Relaxed surfaces of Bi2NiO6 (P42/mnm)

Miller indices refer to the conventional cell with roughly a = 4.8 Å, c = 9.8 Å. A slab's termination, or an adsorbate's site, needn't be the most stable one. Unless it was free, the lattice is the bulk crystal's, which may come from another functional.

A (110) slab with CO added as an adsorbate (24 Bi, 1 C, 12 Ni and 73 O atoms, net moment 4 μB), relaxed in r2SCAN+U with the first 36 atoms held:
110
Lattice="9.7275 0 0 0 13.6608 0 0 0 24.0062" pbc="T T F"
O 9.722 6.819 5.9
O 9.722 13.656 5.902
O 3.422 6.941 6.149
O 6.299 0.119 6.154
O 6.303 6.685 6.158
O 3.421 13.524 6.156
Bi 8.089 0.029 7.216
O 1.573 2.138 7.177
Bi 6.512 3.424 7.217
O 1.575 4.697 7.182
O 4.749 4.807 7.247
Bi 8.095 6.803 7.218
Bi 1.631 6.854 7.207
O 4.976 8.878 7.227
O 1.485 8.964 7.223
O 8.152 8.962 7.152
Bi 3.207 10.258 7.231
O 8.148 11.524 7.189
O 4.969 11.634 7.237
Bi 1.63 13.639 7.215
O 4.733 2.055 7.259
O 8.245 2.136 7.259
O 8.254 4.709 7.323
O 1.469 11.534 7.296
Ni 4.86 0.001 7.4
Ni 0.033 3.417 7.436
Ni 4.859 6.827 7.393
Ni 9.693 10.241 7.418
Bi 3.192 3.416 7.507
Bi 6.527 10.239 7.473
O 6.408 0.02 8.64
O 9.721 0.015 8.631
O 6.415 6.844 8.641
O 0.008 6.857 8.645
O 3.309 6.851 8.639
O 3.303 13.658 8.644
O 6.422 3.428 9.333
O 3.277 10.223 9.34
O 0.09 3.44 9.408
O 9.661 10.198 9.401
O 3.228 3.446 9.549
O 6.499 10.212 9.509
Bi 8.089 3.42 10.588
Bi 1.629 10.246 10.637
Ni 9.719 0.003 10.725
O 1.578 1.314 10.743
O 8.139 1.321 10.678
O 8.126 5.532 10.727
Bi 6.471 6.835 10.749
Ni 4.858 10.25 10.694
O 1.572 12.339 10.685
O 4.866 12.286 10.727
O 8.14 12.346 10.715
Bi 6.475 0.013 10.765
O 4.851 1.381 10.753
Ni 4.855 3.411 10.753
O 1.59 5.527 10.812
O 4.862 5.454 10.758
Bi 3.249 6.824 10.755
Ni 9.722 6.836 10.759
O 1.597 8.139 10.762
O 8.126 8.145 10.811
O 4.858 8.204 10.76
Bi 3.241 13.656 10.765
Bi 1.618 3.408 10.903
Bi 8.121 10.257 10.859
O 6.482 3.413 11.966
O 3.277 10.259 11.966
O 9.619 3.446 12.089
O 0.069 10.227 12.142
O 6.402 10.258 12.079
O 3.285 3.413 12.176
O 6.476 0.006 12.844
O 3.255 13.626 12.84
O 9.712 13.658 12.84
O 3.324 6.845 12.879
O 6.398 6.813 12.873
O 9.707 6.836 12.877
Bi 6.514 3.404 14.005
Bi 3.209 10.26 14
Ni 9.672 3.445 14.061
Ni 4.865 6.816 14.12
Bi 6.498 10.305 14.127
O 8.202 11.508 14.115
O 1.428 2.143 14.156
O 8.13 8.971 14.242
Ni 0.014 10.226 14.17
Bi 1.621 0.028 14.256
Ni 4.879 0.006 14.284
Bi 8.101 0.002 14.274
O 4.981 2.015 14.325
O 8.153 2.163 14.332
Bi 3.187 3.364 14.279
O 1.476 4.71 14.285
O 8.129 4.705 14.34
O 4.934 4.77 14.281
Bi 1.631 6.802 14.29
Bi 8.071 6.842 14.291
O 4.833 8.911 14.29
O 1.604 8.954 14.28
O 1.589 11.519 14.266
O 4.809 11.66 14.366
O 3.273 0.169 15.422
O 3.431 6.768 15.363
O 6.283 6.9 15.368
O 6.467 13.486 15.448
O 9.709 6.92 15.601
O 0.005 13.58 15.574
C 0.015 10.264 16.217
O 0.055 10.284 17.338

A (110) slab with CO added as an adsorbate (24 Bi, 1 C, 12 Ni and 73 O atoms, net moment 2 μB), relaxed in r2SCAN+U with the first 36 atoms held:
110
Lattice="9.7275 0 0 0 13.6608 0 0 0 24.0062" pbc="T T F"
O 9.722 6.819 5.9
O 9.722 13.656 5.902
O 3.422 6.941 6.149
O 6.299 0.119 6.154
O 6.303 6.685 6.158
O 3.421 13.524 6.156
Bi 8.089 0.029 7.216
O 1.573 2.138 7.177
Bi 6.512 3.424 7.217
O 1.575 4.697 7.182
O 4.749 4.807 7.247
Bi 8.095 6.803 7.218
Bi 1.631 6.854 7.207
O 4.976 8.878 7.227
O 1.485 8.964 7.223
O 8.152 8.962 7.152
Bi 3.207 10.258 7.231
O 8.148 11.524 7.189
O 4.969 11.634 7.237
Bi 1.63 13.639 7.215
O 4.733 2.055 7.259
O 8.245 2.136 7.259
O 8.254 4.709 7.323
O 1.469 11.534 7.296
Ni 4.86 0.001 7.4
Ni 0.033 3.417 7.436
Ni 4.859 6.827 7.393
Ni 9.693 10.241 7.418
Bi 3.192 3.416 7.507
Bi 6.527 10.239 7.473
O 6.408 0.02 8.64
O 9.721 0.015 8.631
O 6.415 6.844 8.641
O 0.008 6.857 8.645
O 3.309 6.851 8.639
O 3.303 13.658 8.644
O 6.422 3.428 9.333
O 3.277 10.222 9.342
O 0.09 3.441 9.407
O 9.664 10.199 9.396
O 3.228 3.448 9.548
O 6.499 10.212 9.51
Bi 8.088 3.42 10.588
Bi 1.629 10.246 10.637
Ni 9.719 0.002 10.727
O 1.577 1.314 10.745
O 8.14 1.321 10.678
O 8.126 5.533 10.73
Bi 6.472 6.836 10.75
Ni 4.858 10.25 10.698
O 1.572 12.339 10.684
O 4.867 12.285 10.727
O 8.14 12.345 10.714
Bi 6.475 0.013 10.765
O 4.851 1.38 10.753
Ni 4.855 3.412 10.753
O 1.59 5.527 10.816
O 4.863 5.455 10.76
Bi 3.249 6.824 10.755
Ni 9.723 6.837 10.761
O 1.598 8.139 10.76
O 8.128 8.145 10.807
O 4.857 8.205 10.76
Bi 3.241 13.655 10.767
Bi 1.618 3.407 10.903
Bi 8.124 10.257 10.852
O 6.482 3.413 11.965
O 3.274 10.261 11.97
O 9.619 3.445 12.088
O 0.071 10.228 12.129
O 6.408 10.254 12.076
O 3.285 3.413 12.174
O 6.475 0.007 12.843
O 3.251 13.62 12.843
O 9.71 13.652 12.845
O 3.324 6.848 12.879
O 6.4 6.825 12.876
O 9.704 6.845 12.88
Bi 6.513 3.403 14.005
Bi 3.207 10.263 14.005
Ni 9.672 3.446 14.06
Ni 4.865 6.816 14.122
Bi 6.501 10.299 14.121
O 8.188 11.512 14.128
O 1.429 2.146 14.159
Ni 0.013 10.228 14.194
Bi 1.618 0.027 14.264
Ni 4.875 0.006 14.285
Bi 8.095 0.001 14.277
O 4.976 2.019 14.323
O 8.154 2.163 14.327
Bi 3.185 3.366 14.277
O 1.475 4.712 14.278
O 8.128 4.704 14.338
O 4.933 4.773 14.272
Bi 1.632 6.804 14.288
Bi 8.069 6.841 14.298
O 1.614 8.947 14.296
O 4.838 8.908 14.295
O 8.121 8.967 14.261
O 1.592 11.519 14.284
O 4.816 11.653 14.368
O 3.27 0.165 15.426
O 3.433 6.762 15.362
O 6.279 6.887 15.373
O 6.458 13.504 15.45
O 9.71 6.915 15.602
O 9.723 13.58 15.578
C 0.009 10.271 16.308
O 0.053 10.296 17.429

A (110) slab (24 Bi, 12 Ni and 72 O atoms, net moment 2 μB), relaxed in r2SCAN+U with the first 36 atoms held:
108
Lattice="9.7275 0 0 0 13.6608 0 0 0 24.0062" pbc="T T F"
O 9.722 6.819 5.9
O 9.722 13.656 5.902
O 3.422 6.941 6.149
O 6.299 0.119 6.154
O 6.303 6.685 6.158
O 3.421 13.524 6.156
Bi 8.089 0.029 7.216
O 1.573 2.138 7.177
Bi 6.512 3.424 7.217
O 1.575 4.697 7.182
O 4.749 4.807 7.247
Bi 8.095 6.803 7.218
Bi 1.631 6.854 7.207
O 4.976 8.878 7.227
O 1.485 8.964 7.223
O 8.152 8.962 7.152
Bi 3.207 10.258 7.231
O 8.148 11.524 7.189
O 4.969 11.634 7.237
Bi 1.63 13.639 7.215
O 4.733 2.055 7.259
O 8.245 2.136 7.259
O 8.254 4.709 7.323
O 1.469 11.534 7.296
Ni 4.86 0.001 7.4
Ni 0.033 3.417 7.436
Ni 4.859 6.827 7.393
Ni 9.693 10.241 7.418
Bi 3.192 3.416 7.507
Bi 6.527 10.239 7.473
O 6.408 0.02 8.64
O 9.721 0.015 8.631
O 6.415 6.844 8.641
O 0.008 6.857 8.645
O 3.309 6.851 8.639
O 3.303 13.658 8.644
O 6.422 3.426 9.332
O 3.29 10.221 9.343
O 0.089 3.439 9.407
O 9.665 10.197 9.388
O 3.228 3.445 9.547
O 6.483 10.211 9.512
Bi 8.087 3.42 10.589
Bi 1.638 10.246 10.622
Ni 9.72 -0.001 10.726
O 1.578 1.312 10.748
O 8.14 1.32 10.683
O 8.126 5.533 10.73
Ni 4.857 10.25 10.729
O 1.572 12.338 10.672
O 4.868 12.282 10.731
O 8.14 12.343 10.702
Bi 6.476 0.01 10.767
O 4.851 1.377 10.76
Ni 4.855 3.411 10.751
O 1.59 5.527 10.814
O 4.863 5.456 10.762
Bi 3.249 6.826 10.757
Bi 6.472 6.837 10.752
Ni 9.724 6.837 10.761
O 1.598 8.141 10.754
O 8.128 8.146 10.799
O 4.858 8.207 10.767
Bi 8.114 10.256 10.833
Bi 3.24 13.652 10.769
Bi 1.618 3.407 10.902
O 6.479 3.413 11.963
O 3.256 10.265 11.991
O 9.619 3.446 12.087
O 0.069 10.232 12.087
O 6.433 10.259 12.104
O 3.289 3.415 12.167
O 3.245 13.598 12.846
O 6.482 13.645 12.846
O 9.71 13.636 12.844
O 6.405 6.842 12.879
O 9.706 6.849 12.878
O 3.32 6.858 12.881
Bi 6.51 3.399 14.003
Bi 3.19 10.27 14.036
O 1.436 2.144 14.136
Ni 9.672 3.445 14.058
Ni 4.865 6.833 14.121
Ni 0.02 10.22 14.063
Bi 6.524 10.296 14.164
O 8.234 11.504 14.206
Bi 1.611 0.021 14.269
O 4.969 2.003 14.314
O 8.149 2.16 14.315
Bi 3.184 3.366 14.269
O 1.483 4.711 14.264
O 8.121 4.703 14.33
O 4.935 4.772 14.273
Bi 1.628 6.809 14.294
Bi 8.076 6.844 14.305
O 4.831 8.91 14.301
O 1.577 8.955 14.313
O 8.175 8.971 14.301
O 1.546 11.507 14.326
Ni 4.872 13.654 14.288
Bi 8.1 13.656 14.283
O 4.815 11.661 14.374
O 3.27 0.157 15.422
O 3.433 6.772 15.361
O 6.279 6.905 15.37
O 6.45 13.503 15.443
O 9.713 6.855 15.608
O 9.721 13.654 15.585

A (110) slab with H2O added as an adsorbate (24 Bi, 2 H, 12 Ni and 73 O atoms, net moment 2 μB), relaxed in r2SCAN+U with the first 36 atoms held:
111
Lattice="9.7275 0 0 0 13.6608 0 0 0 24.0062" pbc="T T F"
O 9.722 6.819 5.9
O 9.722 13.656 5.902
O 3.422 6.941 6.149
O 6.299 0.119 6.154
O 6.303 6.685 6.158
O 3.421 13.524 6.156
Bi 8.089 0.029 7.216
O 1.573 2.138 7.177
Bi 6.512 3.424 7.217
O 1.575 4.697 7.182
O 4.749 4.807 7.247
Bi 8.095 6.803 7.218
Bi 1.631 6.854 7.207
O 4.976 8.878 7.227
O 1.485 8.964 7.223
O 8.152 8.962 7.152
Bi 3.207 10.258 7.231
O 8.148 11.524 7.189
O 4.969 11.634 7.237
Bi 1.63 13.639 7.215
O 4.733 2.055 7.259
O 8.245 2.136 7.259
O 8.254 4.709 7.323
O 1.469 11.534 7.296
Ni 4.86 0.001 7.4
Ni 0.033 3.417 7.436
Ni 4.859 6.827 7.393
Ni 9.693 10.241 7.418
Bi 3.192 3.416 7.507
Bi 6.527 10.239 7.473
O 6.408 0.02 8.64
O 9.721 0.015 8.631
O 6.415 6.844 8.641
O 0.008 6.857 8.645
O 3.309 6.851 8.639
O 3.303 13.658 8.644
O 6.424 3.405 9.349
O 3.291 10.221 9.345
O 0.036 3.41 9.415
O 9.66 10.205 9.392
O 3.245 3.418 9.54
O 6.483 10.22 9.513
Bi 1.637 10.244 10.624
O 1.578 12.333 10.639
O 1.579 1.306 10.742
Bi 8.051 3.416 10.667
O 8.126 5.536 10.73
Ni 4.858 10.243 10.733
O 4.867 12.279 10.735
O 8.131 12.339 10.728
Ni 9.724 13.648 10.71
O 8.123 1.293 10.759
O 4.864 1.362 10.803
Ni 4.867 3.412 10.792
O 1.587 5.533 10.764
O 4.859 5.456 10.753
Bi 3.247 6.825 10.754
Bi 6.47 6.827 10.752
Ni 9.723 6.835 10.751
O 1.594 8.145 10.751
O 8.129 8.141 10.791
O 4.857 8.205 10.762
Bi 8.112 10.24 10.838
Bi 3.233 13.653 10.751
Bi 6.471 13.653 10.767
Bi 1.604 3.413 10.852
O 6.475 3.444 12.043
O 3.253 10.271 11.996
O 3.255 3.434 12.122
O 9.653 3.461 12.08
O 0.065 10.261 12.097
O 6.439 10.258 12.111
O 3.242 13.527 12.825
O 0.046 13.576 12.799
O 9.719 6.834 12.869
O 3.308 6.868 12.873
O 6.406 6.88 12.872
O 6.458 13.507 12.905
O 4.902 1.968 14.045
Ni 9.705 3.421 14.03
Bi 3.189 10.263 14.042
O 1.486 2.124 14.148
O 8.18 2.105 14.092
Ni 4.859 6.825 14.11
Ni 0.017 10.238 14.078
Bi 8.162 0.008 14.184
Bi 3.228 3.383 14.213
Bi 6.501 3.379 14.184
O 4.909 4.785 14.156
Bi 6.519 10.244 14.177
Ni 4.84 13.648 14.178
Bi 1.646 0.015 14.262
O 1.501 4.698 14.27
O 8.153 4.677 14.342
Bi 1.631 6.803 14.296
Bi 8.087 6.812 14.286
O 4.801 8.883 14.301
O 1.567 8.958 14.31
O 8.202 8.962 14.269
O 8.196 11.542 14.328
O 1.553 11.511 14.366
O 4.816 11.642 14.378
O 3.346 0.109 15.394
O 3.434 6.774 15.358
O 6.291 6.88 15.355
O 0 0.018 15.55
O 6.487 0.034 15.524
O 9.716 6.851 15.603
H 6.478 0.874 16.023
O 6.332 2.971 16.225
H 6.917 3.557 16.726

A (110) slab with H2O added as an adsorbate (24 Bi, 2 H, 12 Ni and 73 O atoms, net moment 2 μB), relaxed in r2SCAN+U with the first 36 atoms held:
111
Lattice="9.7275 0 0 0 13.6608 0 0 0 24.0062" pbc="T T F"
O 9.722 6.819 5.9
O 9.722 13.656 5.902
O 3.422 6.941 6.149
O 6.299 0.119 6.154
O 6.303 6.685 6.158
O 3.421 13.524 6.156
Bi 8.089 0.029 7.216
O 1.573 2.138 7.177
Bi 6.512 3.424 7.217
O 1.575 4.697 7.182
O 4.749 4.807 7.247
Bi 8.095 6.803 7.218
Bi 1.631 6.854 7.207
O 4.976 8.878 7.227
O 1.485 8.964 7.223
O 8.152 8.962 7.152
Bi 3.207 10.258 7.231
O 8.148 11.524 7.189
O 4.969 11.634 7.237
Bi 1.63 13.639 7.215
O 4.733 2.055 7.259
O 8.245 2.136 7.259
O 8.254 4.709 7.323
O 1.469 11.534 7.296
Ni 4.86 0.001 7.4
Ni 0.033 3.417 7.436
Ni 4.859 6.827 7.393
Ni 9.693 10.241 7.418
Bi 3.192 3.416 7.507
Bi 6.527 10.239 7.473
O 6.408 0.02 8.64
O 9.721 0.015 8.631
O 6.415 6.844 8.641
O 0.008 6.857 8.645
O 3.309 6.851 8.639
O 3.303 13.658 8.644
O 6.424 3.442 9.335
O 3.279 10.239 9.339
O 0.085 3.456 9.409
O 9.656 10.222 9.394
O 3.228 3.467 9.549
O 6.499 10.236 9.51
Bi 8.086 3.428 10.596
Bi 1.627 10.253 10.627
Ni 9.72 0.016 10.721
O 1.576 1.325 10.722
O 8.139 1.328 10.661
O 4.85 1.392 10.726
O 1.597 8.143 10.733
O 4.857 8.209 10.74
Ni 4.858 10.251 10.701
O 1.575 12.349 10.71
O 8.138 12.358 10.74
Bi 3.241 0.009 10.765
Bi 6.472 0.025 10.763
Ni 4.856 3.419 10.756
O 1.588 5.535 10.833
O 4.862 5.463 10.781
O 8.126 5.538 10.751
Bi 3.248 6.834 10.756
Bi 6.472 6.846 10.753
Ni 9.722 6.848 10.761
O 8.128 8.151 10.786
O 4.865 12.294 10.753
Bi 1.616 3.418 10.899
Bi 8.118 10.265 10.863
O 6.481 3.401 11.974
O 3.27 10.227 11.964
O 9.623 3.429 12.095
O 0.082 10.19 12.113
O 6.397 10.215 12.078
O 3.278 3.399 12.176
O 3.262 0.039 12.842
O 6.463 0.086 12.839
O 9.722 0.066 12.85
O 3.317 6.904 12.883
O 6.401 6.859 12.881
O 9.705 6.89 12.887
O 8.18 11.545 13.929
Bi 6.516 3.41 14.016
Bi 3.205 10.261 13.999
Ni 9.676 3.459 14.07
Ni 4.864 6.839 14.124
Bi 6.513 10.316 14.129
O 1.477 4.736 14.241
Ni 0.005 10.279 14.166
O 1.602 11.545 14.175
Bi 1.637 0.041 14.256
Ni 4.881 0.014 14.286
Bi 8.096 0.009 14.253
O 1.429 2.159 14.269
Bi 3.187 3.401 14.277
O 8.126 4.72 14.321
O 4.935 4.793 14.255
Bi 1.626 6.835 14.298
Bi 8.068 6.866 14.309
O 4.842 8.919 14.306
O 8.138 8.998 14.295
O 4.811 11.655 14.343
O 4.976 2.039 14.377
O 8.163 2.17 14.364
O 1.6 8.987 14.413
O 3.277 0.117 15.44
O 3.43 6.762 15.364
O 6.274 6.894 15.377
O 6.482 13.46 15.443
O 9.71 6.888 15.614
O 9.726 13.453 15.573
O 9.523 10.746 16.185
H 9.701 11.717 16.185
H 0.412 10.322 16.789

A (110) slab with H2O added as an adsorbate (24 Bi, 2 H, 12 Ni and 73 O atoms), relaxed in r2SCAN+U with the first 36 atoms held:
111
Lattice="9.7275 0 0 0 13.6608 0 0 0 24.0062" pbc="T T F"
O 9.722 6.819 5.9
O 9.722 13.656 5.902
O 3.422 6.941 6.149
O 6.299 0.119 6.154
O 6.303 6.685 6.158
O 3.421 13.524 6.156
Bi 8.089 0.029 7.216
O 1.573 2.138 7.177
Bi 6.512 3.424 7.217
O 1.575 4.697 7.182
O 4.749 4.807 7.247
Bi 8.095 6.803 7.218
Bi 1.631 6.854 7.207
O 4.976 8.878 7.227
O 1.485 8.964 7.223
O 8.152 8.962 7.152
Bi 3.207 10.258 7.231
O 8.148 11.524 7.189
O 4.969 11.634 7.237
Bi 1.63 13.639 7.215
O 4.733 2.055 7.259
O 8.245 2.136 7.259
O 8.254 4.709 7.323
O 1.469 11.534 7.296
Ni 4.86 0.001 7.4
Ni 0.033 3.417 7.436
Ni 4.859 6.827 7.393
Ni 9.693 10.241 7.418
Bi 3.192 3.416 7.507
Bi 6.527 10.239 7.473
O 6.408 0.02 8.64
O 9.721 0.015 8.631
O 6.415 6.844 8.641
O 0.008 6.857 8.645
O 3.309 6.851 8.639
O 3.303 13.658 8.644
O 6.422 3.411 9.332
O 3.29 10.225 9.335
O 0.098 3.413 9.409
O 9.641 10.205 9.394
O 3.231 3.415 9.547
O 6.481 10.21 9.521
Bi 8.092 3.419 10.586
Bi 1.625 10.239 10.598
O 8.135 1.321 10.674
O 4.866 5.453 10.736
O 8.132 5.524 10.713
O 1.597 8.133 10.748
Ni 4.863 10.243 10.749
O 1.577 12.347 10.685
O 4.858 12.281 10.747
O 8.134 12.341 10.691
Ni 9.714 13.659 10.71
Bi 6.48 0.003 10.76
O 1.591 1.303 10.794
O 4.84 1.366 10.786
Ni 4.86 3.411 10.751
O 1.592 5.518 10.773
Ni 0.003 6.825 10.756
Bi 3.25 6.822 10.754
Bi 6.475 6.834 10.754
O 8.135 8.135 10.808
O 4.857 8.204 10.773
Bi 3.241 13.643 10.763
Bi 1.625 3.408 10.906
Bi 8.093 10.249 10.878
O 6.485 3.412 11.962
O 3.235 10.275 11.96
O 9.627 3.443 12.087
O 0.086 10.249 12.082
O 3.307 3.452 12.155
O 6.436 10.261 12.16
O 6.47 13.645 12.835
O 9.663 13.642 12.799
O 0.015 6.78 12.88
O 3.308 6.802 12.869
O 6.411 6.798 12.868
O 3.249 13.561 12.891
Bi 6.507 3.371 13.999
Bi 3.203 10.264 14.002
O 1.549 2.128 14.056
Ni 9.695 3.405 14.05
Ni 4.858 6.832 14.103
Ni 0.043 10.228 14.056
Bi 1.559 0.023 14.168
O 4.901 2.012 14.195
O 4.751 8.897 14.218
O 8.256 8.932 14.219
O 8.273 11.509 14.22
Ni 4.874 13.633 14.209
O 8.146 2.129 14.296
Bi 3.23 3.4 14.283
O 1.545 4.654 14.326
O 4.923 4.725 14.266
O 8.125 4.67 14.332
Bi 1.645 6.798 14.303
Bi 8.092 6.828 14.299
O 1.588 8.967 14.318
Bi 6.532 10.233 14.272
O 1.573 11.542 14.333
Bi 8.072 13.615 14.285
O 4.766 11.629 14.356
O 6.299 6.938 15.348
O 3.432 6.717 15.359
O 6.407 13.544 15.432
O 0.019 0.064 15.546
O 3.225 0.083 15.516
O 0.009 6.792 15.609
H 3.194 0.895 16.057
O 3.305 2.978 16.316
H 2.678 3.55 16.782

A (110) slab with H2O added as an adsorbate (24 Bi, 2 H, 12 Ni and 73 O atoms, net moment 2 μB), relaxed in r2SCAN+U with the first 36 atoms held:
111
Lattice="9.7275 0 0 0 13.6608 0 0 0 24.0062" pbc="T T F"
O 9.722 6.819 5.9
O 9.722 13.656 5.902
O 3.422 6.941 6.149
O 6.299 0.119 6.154
O 6.303 6.685 6.158
O 3.421 13.524 6.156
Bi 8.089 0.029 7.216
O 1.573 2.138 7.177
Bi 6.512 3.424 7.217
O 1.575 4.697 7.182
O 4.749 4.807 7.247
Bi 8.095 6.803 7.218
Bi 1.631 6.854 7.207
O 4.976 8.878 7.227
O 1.485 8.964 7.223
O 8.152 8.962 7.152
Bi 3.207 10.258 7.231
O 8.148 11.524 7.189
O 4.969 11.634 7.237
Bi 1.63 13.639 7.215
O 4.733 2.055 7.259
O 8.245 2.136 7.259
O 8.254 4.709 7.323
O 1.469 11.534 7.296
Ni 4.86 0.001 7.4
Ni 0.033 3.417 7.436
Ni 4.859 6.827 7.393
Ni 9.693 10.241 7.418
Bi 3.192 3.416 7.507
Bi 6.527 10.239 7.473
O 6.408 0.02 8.64
O 9.721 0.015 8.631
O 6.415 6.844 8.641
O 0.008 6.857 8.645
O 3.309 6.851 8.639
O 3.303 13.658 8.644
O 3.293 10.216 9.339
O 0.003 3.416 9.408
O 6.427 3.408 9.359
O 9.644 10.199 9.394
O 3.245 3.425 9.53
O 6.484 10.216 9.518
Bi 1.63 10.244 10.606
O 1.579 12.337 10.632
O 1.581 1.316 10.714
Bi 8.037 3.415 10.698
O 1.585 5.522 10.747
O 4.857 5.455 10.744
O 8.123 5.528 10.742
Ni 4.861 10.243 10.744
O 4.87 12.279 10.74
O 8.138 12.344 10.74
Ni 0.006 13.654 10.711
O 8.129 1.304 10.755
O 4.864 1.365 10.794
Bi 1.579 3.41 10.799
Ni 4.873 3.411 10.768
Bi 3.244 6.825 10.751
Bi 6.468 6.83 10.756
Ni 9.725 6.826 10.754
O 1.593 8.138 10.75
O 8.13 8.133 10.813
O 4.854 8.204 10.775
Bi 3.236 13.649 10.764
Bi 6.475 13.654 10.768
Bi 8.099 10.242 10.864
O 3.24 10.271 11.976
O 3.251 3.437 12.061
O 6.448 3.441 12.078
O 9.672 3.461 12.089
O 0.077 10.256 12.087
O 6.436 10.251 12.139
O 0.083 13.621 12.813
O 3.227 13.583 12.838
O 0.019 6.783 12.876
O 3.297 6.816 12.874
O 6.396 6.821 12.875
O 6.463 13.572 12.889
Ni 9.725 3.421 14.045
Bi 3.193 10.251 14.021
O 4.833 2.019 14.148
O 8.174 2.113 14.098
Bi 3.223 3.384 14.097
Ni 4.842 6.829 14.113
Ni 0.027 10.234 14.06
Bi 8.16 0.002 14.159
O 1.539 2.153 14.199
Bi 6.505 3.392 14.221
O 4.835 4.755 14.222
O 8.238 8.935 14.228
Bi 6.518 10.23 14.232
Ni 4.798 13.644 14.214
O 1.572 4.671 14.34
O 8.164 4.678 14.341
Bi 1.64 6.814 14.311
Bi 8.093 6.817 14.282
O 4.771 8.857 14.252
O 1.572 8.953 14.306
O 8.216 11.547 14.258
Bi 1.646 13.655 14.315
O 1.554 11.492 14.357
O 4.764 11.595 14.352
O 3.433 6.799 15.372
O 6.292 6.858 15.35
O 3.274 0.098 15.472
O 6.463 13.646 15.497
O 9.691 0.057 15.556
O 0 6.805 15.608
H 6.467 0.757 16.089
O 6.365 3.023 16.262
H 7.007 3.575 16.729

A (110) slab with H2O added as an adsorbate (24 Bi, 2 H, 12 Ni and 73 O atoms), relaxed in r2SCAN+U with the first 36 atoms held:
111
Lattice="9.7275 0 0 0 13.6608 0 0 0 24.0062" pbc="T T F"
O 9.722 6.819 5.9
O 9.722 13.656 5.902
O 3.422 6.941 6.149
O 6.299 0.119 6.154
O 6.303 6.685 6.158
O 3.421 13.524 6.156
Bi 8.089 0.029 7.216
O 1.573 2.138 7.177
Bi 6.512 3.424 7.217
O 1.575 4.697 7.182
O 4.749 4.807 7.247
Bi 8.095 6.803 7.218
Bi 1.631 6.854 7.207
O 4.976 8.878 7.227
O 1.485 8.964 7.223
O 8.152 8.962 7.152
Bi 3.207 10.258 7.231
O 8.148 11.524 7.189
O 4.969 11.634 7.237
Bi 1.63 13.639 7.215
O 4.733 2.055 7.259
O 8.245 2.136 7.259
O 8.254 4.709 7.323
O 1.469 11.534 7.296
Ni 4.86 0.001 7.4
Ni 0.033 3.417 7.436
Ni 4.859 6.827 7.393
Ni 9.693 10.241 7.418
Bi 3.192 3.416 7.507
Bi 6.527 10.239 7.473
O 6.408 0.02 8.64
O 9.721 0.015 8.631
O 6.415 6.844 8.641
O 0.008 6.857 8.645
O 3.309 6.851 8.639
O 3.303 13.658 8.644
O 6.422 3.413 9.332
O 3.29 10.228 9.336
O 0.099 3.415 9.41
O 9.642 10.208 9.393
O 3.231 3.418 9.547
O 6.481 10.213 9.52
Bi 8.092 3.42 10.585
Bi 1.626 10.24 10.599
Ni 9.714 0 10.709
O 8.136 1.322 10.67
O 4.867 5.455 10.739
O 8.132 5.525 10.715
O 1.598 8.135 10.745
Ni 4.863 10.245 10.749
O 1.577 12.348 10.688
O 4.858 12.283 10.749
O 8.133 12.343 10.694
Bi 6.48 0.005 10.759
O 1.591 1.304 10.792
O 4.839 1.368 10.783
Ni 4.86 3.413 10.752
O 1.592 5.52 10.776
Ni 0.003 6.828 10.757
Bi 3.25 6.824 10.753
Bi 6.475 6.836 10.754
O 8.135 8.137 10.806
O 4.858 8.205 10.77
Bi 3.241 13.645 10.763
Bi 1.626 3.41 10.908
Bi 8.094 10.25 10.877
O 6.485 3.41 11.961
O 3.235 10.274 11.961
O 9.627 3.441 12.087
O 0.086 10.249 12.082
O 3.307 3.454 12.156
O 6.437 10.262 12.159
O 9.665 13.647 12.799
O 6.47 13.652 12.835
O 0.014 6.788 12.88
O 3.309 6.812 12.868
O 6.411 6.807 12.869
O 3.249 13.568 12.892
Bi 6.507 3.374 13.998
Bi 3.203 10.267 14.003
O 1.552 2.131 14.065
Ni 9.694 3.408 14.051
Ni 4.859 6.834 14.103
Ni 0.043 10.231 14.056
Bi 1.56 0.026 14.169
O 4.901 2.018 14.202
O 4.752 8.901 14.227
O 8.255 8.936 14.226
O 8.275 11.513 14.216
Ni 4.877 13.637 14.208
O 8.147 2.133 14.298
Bi 3.23 3.405 14.288
O 1.543 4.659 14.314
O 4.924 4.73 14.255
O 8.124 4.674 14.331
Bi 1.645 6.801 14.3
Bi 8.091 6.831 14.3
O 1.588 8.97 14.32
Bi 6.532 10.239 14.27
O 1.573 11.546 14.331
Bi 8.073 13.619 14.283
O 4.767 11.633 14.352
O 6.297 6.937 15.349
O 3.43 6.713 15.357
O 6.41 13.545 15.432
O 0.019 0.065 15.546
O 3.23 0.079 15.516
O 0.01 6.792 15.609
H 3.206 0.881 16.069
O 3.315 3.01 16.324
H 2.727 3.619 16.791
